Relaxed structures from a DFT study of Ir(CH2CHCH2)(CO)3 adsorbed on Al/Ir-terminated IrAl(110)

They can include metastable forms and reference structures, such as a clean host or a free molecule. Learned potentials proposed many of the starting structures, and made any amorphous part.

A slab (Al56C6H5Ir57O3), relaxed in rev-vdW-DF2 with the first 56 atoms held:
127
Lattice="14.7277 0 0 -4.9092 12.1497 0 0 0 25" pbc="T T F"
Al 3.682 0 6
Al 11.046 0 6
Ir 1.227 0.868 6
Ir 8.591 0.868 6
Al 6.137 1.736 6
Al 13.5 1.736 6
Ir 3.682 2.603 6
Ir 11.046 2.603 6
Al 1.227 3.471 6
Al 8.591 3.471 6
Ir -1.227 4.339 6
Ir 6.137 4.339 6
Al 3.682 5.207 6
Al 11.046 5.207 6
Ir 1.227 6.075 6
Ir 8.591 6.075 6
Al -1.227 6.943 6
Al 6.137 6.943 6
Ir 3.682 7.811 6
Ir 11.046 7.811 6
Al 1.227 8.678 6
Al 8.591 8.678 6
Ir -1.227 9.546 6
Ir 6.137 9.546 6
Al -3.682 10.414 6
Al 3.682 10.414 6
Ir 1.227 11.282 6
Ir 8.591 11.282 6
Al 0 0 8.126
Al 7.364 0 8.126
Ir 4.909 0.868 8.126
Ir 12.273 0.868 8.126
Al 2.455 1.736 8.126
Al 9.819 1.736 8.126
Ir 0 2.603 8.126
Ir 7.364 2.603 8.126
Al 4.909 3.471 8.126
Al 12.273 3.471 8.126
Ir 2.455 4.339 8.126
Ir 9.819 4.339 8.126
Al 0 5.207 8.126
Al 7.364 5.207 8.126
Ir -2.455 6.075 8.126
Ir 4.909 6.075 8.126
Al 2.455 6.943 8.126
Al 9.819 6.943 8.126
Ir 0 7.811 8.126
Ir 7.364 7.811 8.126
Al -2.455 8.678 8.126
Al 4.909 8.678 8.126
Ir 2.455 9.546 8.126
Ir 9.819 9.546 8.126
Al 0 10.414 8.126
Al 7.364 10.414 8.126
Ir -2.455 11.282 8.126
Ir 4.909 11.282 8.126
Ir 1.227 0.861 10.192
Ir 8.588 0.864 10.194
Al 6.118 1.728 10.246
Ir 3.68 2.608 10.192
Ir 11.042 2.608 10.238
Al 1.245 3.478 10.239
Ir 6.138 4.341 10.192
Ir -1.236 4.358 10.201
Ir 8.622 6.027 10.237
Ir 1.226 6.082 10.191
Ir 3.685 7.803 10.192
Ir 11.073 7.782 10.207
Ir 6.14 9.548 10.192
Ir -1.227 9.55 10.197
Ir 1.229 11.282 10.195
Ir 8.554 11.331 10.243
Al 3.679 0.001 10.264
Al 13.506 1.75 10.28
Al 8.576 3.453 10.275
Al 3.686 5.207 10.263
Al 11.062 5.215 10.313
Al 6.143 6.942 10.263
Al -1.218 6.959 10.287
Al 1.234 8.685 10.256
Al 8.598 8.676 10.26
Al -3.688 10.41 10.263
Al 3.673 10.398 10.251
Al 6.119 12.147 10.284
Ir 0.075 2.635 12.237
Ir 4.899 0.869 12.268
Ir 7.284 2.579 12.25
Ir 2.46 4.344 12.268
Ir 4.907 6.076 12.27
Ir 0.038 7.849 12.27
Ir 7.361 7.811 12.265
Ir 2.454 9.536 12.27
Ir 9.811 9.554 12.262
Ir 4.87 11.22 12.258
Ir -2.45 11.284 12.272
Ir 12.299 0.869 12.446
Al 9.691 1.637 12.417
Al 12.371 3.548 12.4
Ir 9.764 4.344 12.431
Al 0.047 5.254 12.428
Ir -2.446 6.121 12.398
Al 0.035 0.003 12.476
Al 2.483 1.735 12.532
Al 4.874 3.474 12.533
Al 7.318 5.213 12.476
Al 2.471 6.945 12.523
Al 9.806 6.975 12.469
Al 4.9 8.648 12.53
Al -2.447 8.708 12.501
Al 0.011 10.438 12.53
Al 7.354 10.395 12.494
Al 2.408 12.113 12.525
Ir 10.998 2.618 14.355
C 9.669 4.321 14.434
C 12.441 1.044 14.46
C -2.216 5.576 14.514
H -1.079 3.689 14.702
C 12.668 4.135 14.936
H -1.354 6.136 14.913
H 11.611 6.004 14.975
O 13.047 0.602 15.374
C 9.762 1.585 15.393
O 9.177 4.876 15.355
O 9.05 0.983 16.072
C 12.009 3.577 16.068
H 12.512 2.796 16.642
H 11.3 4.191 16.628

A slab (Al56C6H5Ir57O3), relaxed in rev-vdW-DF2 with the first 56 atoms held:
127
Lattice="14.7277 0 0 -4.9092 12.1497 0 0 0 25" pbc="T T F"
Al 3.682 0 6
Al 11.046 0 6
Ir 1.227 0.868 6
Ir 8.591 0.868 6
Al 6.137 1.736 6
Al 13.5 1.736 6
Ir 3.682 2.603 6
Ir 11.046 2.603 6
Al 1.227 3.471 6
Al 8.591 3.471 6
Ir -1.227 4.339 6
Ir 6.137 4.339 6
Al 3.682 5.207 6
Al 11.046 5.207 6
Ir 1.227 6.075 6
Ir 8.591 6.075 6
Al -1.227 6.943 6
Al 6.137 6.943 6
Ir 3.682 7.811 6
Ir 11.046 7.811 6
Al 1.227 8.678 6
Al 8.591 8.678 6
Ir -1.227 9.546 6
Ir 6.137 9.546 6
Al -3.682 10.414 6
Al 3.682 10.414 6
Ir 1.227 11.282 6
Ir 8.591 11.282 6
Al 0 0 8.126
Al 7.364 0 8.126
Ir 4.909 0.868 8.126
Ir 12.273 0.868 8.126
Al 2.455 1.736 8.126
Al 9.819 1.736 8.126
Ir 0 2.603 8.126
Ir 7.364 2.603 8.126
Al 4.909 3.471 8.126
Al 12.273 3.471 8.126
Ir 2.455 4.339 8.126
Ir 9.819 4.339 8.126
Al 0 5.207 8.126
Al 7.364 5.207 8.126
Ir -2.455 6.075 8.126
Ir 4.909 6.075 8.126
Al 2.455 6.943 8.126
Al 9.819 6.943 8.126
Ir 0 7.811 8.126
Ir 7.364 7.811 8.126
Al -2.455 8.678 8.126
Al 4.909 8.678 8.126
Ir 2.455 9.546 8.126
Ir 9.819 9.546 8.126
Al 0 10.414 8.126
Al 7.364 10.414 8.126
Ir -2.455 11.282 8.126
Ir 4.909 11.282 8.126
Al 11.051 0.006 10.245
Ir 1.226 0.867 10.194
Ir 8.588 0.86 10.191
Ir 3.684 2.605 10.191
Ir 11.046 2.6 10.19
Al 1.218 3.466 10.243
Ir -1.229 4.34 10.197
Ir 6.101 4.385 10.237
Ir 1.203 6.098 10.198
Ir 8.561 6.117 10.221
Ir 3.699 7.817 10.247
Ir 11.049 7.807 10.193
Ir -1.213 9.517 10.192
Ir 6.176 9.509 10.234
Al -3.669 10.419 10.245
Ir 1.251 11.245 10.227
Ir 8.595 11.279 10.195
Al 3.683 0.002 10.262
Al 6.138 1.736 10.254
Al 13.501 1.736 10.266
Al 8.583 3.471 10.264
Al 3.66 5.204 10.284
Al 11.037 5.198 10.254
Al -1.249 6.925 10.264
Al 6.13 6.946 10.288
Al 1.238 8.671 10.296
Al 8.62 8.694 10.261
Al 3.683 10.407 10.319
Ir 4.931 0.868 12.263
Ir 12.272 0.878 12.269
Ir 0.013 2.602 12.268
Ir 7.359 2.585 12.267
Ir 2.409 4.274 12.256
Ir 9.824 4.338 12.26
Ir 12.265 6.044 12.272
Ir 9.862 9.575 12.259
Ir -2.462 11.264 12.261
Ir 4.955 11.35 12.27
Ir 4.905 6.035 12.447
Al 2.381 6.827 12.398
Al 9.882 6.921 12.431
Ir -0.017 7.799 12.361
Al 5.004 8.811 12.438
Al -0.036 10.464 12.4
Al 0.004 0.024 12.522
Al 2.461 1.69 12.521
Al 9.824 1.774 12.528
Al 4.898 3.43 12.487
Al 12.277 3.453 12.52
Al 7.383 5.146 12.464
Al -0.026 5.186 12.513
Ir 7.44 7.817 12.456
Al -2.448 8.668 12.476
Ir 2.365 9.417 12.451
Al 7.41 10.472 12.481
Al 2.479 12.13 12.468
C 7.694 7.761 14.307
C 4.596 5.971 14.449
Ir 3.848 7.913 14.367
C 0.276 8.314 14.441
C 1.284 9.432 14.436
H 0.795 10.414 14.617
H 0.675 7.42 14.943
H -0.667 8.602 14.926
C 2.477 9.248 15.309
O 4.678 5.22 15.359
O 7.906 7.702 15.444
H 2.969 10.199 15.555
C 4.911 8.355 15.854
H 2.219 8.713 16.242
O 5.495 8.758 16.764

A slab (Al56C6H5Ir57O3), relaxed in rev-vdW-DF2 with the first 56 atoms held:
127
Lattice="14.7277 0 0 -4.9092 12.1497 0 0 0 25" pbc="T T F"
Al 3.682 0 6
Al 11.046 0 6
Ir 1.227 0.868 6
Ir 8.591 0.868 6
Al 6.137 1.736 6
Al 13.5 1.736 6
Ir 3.682 2.603 6
Ir 11.046 2.603 6
Al 1.227 3.471 6
Al 8.591 3.471 6
Ir -1.227 4.339 6
Ir 6.137 4.339 6
Al 3.682 5.207 6
Al 11.046 5.207 6
Ir 1.227 6.075 6
Ir 8.591 6.075 6
Al -1.227 6.943 6
Al 6.137 6.943 6
Ir 3.682 7.811 6
Ir 11.046 7.811 6
Al 1.227 8.678 6
Al 8.591 8.678 6
Ir -1.227 9.546 6
Ir 6.137 9.546 6
Al -3.682 10.414 6
Al 3.682 10.414 6
Ir 1.227 11.282 6
Ir 8.591 11.282 6
Al 0 0 8.126
Al 7.364 0 8.126
Ir 4.909 0.868 8.126
Ir 12.273 0.868 8.126
Al 2.455 1.736 8.126
Al 9.819 1.736 8.126
Ir 0 2.603 8.126
Ir 7.364 2.603 8.126
Al 4.909 3.471 8.126
Al 12.273 3.471 8.126
Ir 2.455 4.339 8.126
Ir 9.819 4.339 8.126
Al 0 5.207 8.126
Al 7.364 5.207 8.126
Ir -2.455 6.075 8.126
Ir 4.909 6.075 8.126
Al 2.455 6.943 8.126
Al 9.819 6.943 8.126
Ir 0 7.811 8.126
Ir 7.364 7.811 8.126
Al -2.455 8.678 8.126
Al 4.909 8.678 8.126
Ir 2.455 9.546 8.126
Ir 9.819 9.546 8.126
Al 0 10.414 8.126
Al 7.364 10.414 8.126
Ir -2.455 11.282 8.126
Ir 4.909 11.282 8.126
Ir 8.618 0.847 10.235
Ir 1.23 0.868 10.193
Ir 3.692 2.592 10.197
Ir 11.061 2.568 10.235
Al 1.251 3.478 10.249
Ir -1.221 4.345 10.186
Ir 6.164 4.299 10.217
Ir 1.23 6.069 10.191
Ir 8.59 6.077 10.193
Ir 3.681 7.799 10.193
Ir 11.042 7.816 10.191
Al 1.203 8.66 10.248
Ir -1.233 9.551 10.191
Ir 6.111 9.582 10.229
Al 3.652 10.386 10.236
Ir 1.219 11.28 10.184
Ir 8.561 11.325 10.233
Al 11.048 0.001 10.314
Al 6.146 1.734 10.295
Al 13.523 1.755 10.254
Al 8.601 3.464 10.285
Al 3.694 5.195 10.259
Al 11.054 5.218 10.252
Al -1.229 6.95 10.257
Al 6.142 6.936 10.269
Al 8.582 8.692 10.262
Al -3.691 10.415 10.267
Al -1.233 12.147 10.254
Ir 0.058 2.645 12.24
Ir 2.395 9.49 12.231
Ir 4.877 0.841 12.276
Ir 2.47 4.339 12.269
Ir 9.857 4.372 12.25
Ir 4.905 6.045 12.27
Ir -2.442 6.11 12.269
Ir -0.019 7.798 12.27
Ir 7.374 7.83 12.271
Ir 9.805 9.553 12.269
Ir -2.443 11.28 12.27
Ir 12.418 0.951 12.443
Ir 7.401 2.614 12.386
Al 12.311 3.563 12.414
Ir 4.757 11.158 12.403
Al 2.368 12.147 12.367
Al 2.465 1.742 12.521
Al 4.91 3.449 12.502
Al 0.018 5.229 12.521
Al 7.374 5.234 12.468
Al 2.436 6.912 12.515
Al 9.833 6.964 12.509
Al 4.912 8.586 12.456
Al -2.466 8.691 12.525
Al -0.03 10.382 12.52
Al -4.84 12.134 12.472
Al 9.823 1.748 12.551
Al 7.362 10.418 12.574
C 8.011 2.015 14.438
C 4.315 11.048 14.393
C 12.546 1.382 14.454
Ir 10.895 0.125 14.551
H 9.989 2.944 14.688
H 7.5 1.107 14.795
C 9.464 1.987 14.867
H 7.519 2.868 14.935
O 3.533 10.546 15.128
O 13.215 2.006 15.203
C 6.887 11.058 15.674
C 9.901 1.281 16.05
O 7.412 10.36 16.432
H 9.155 0.688 16.59
H 10.624 1.781 16.699
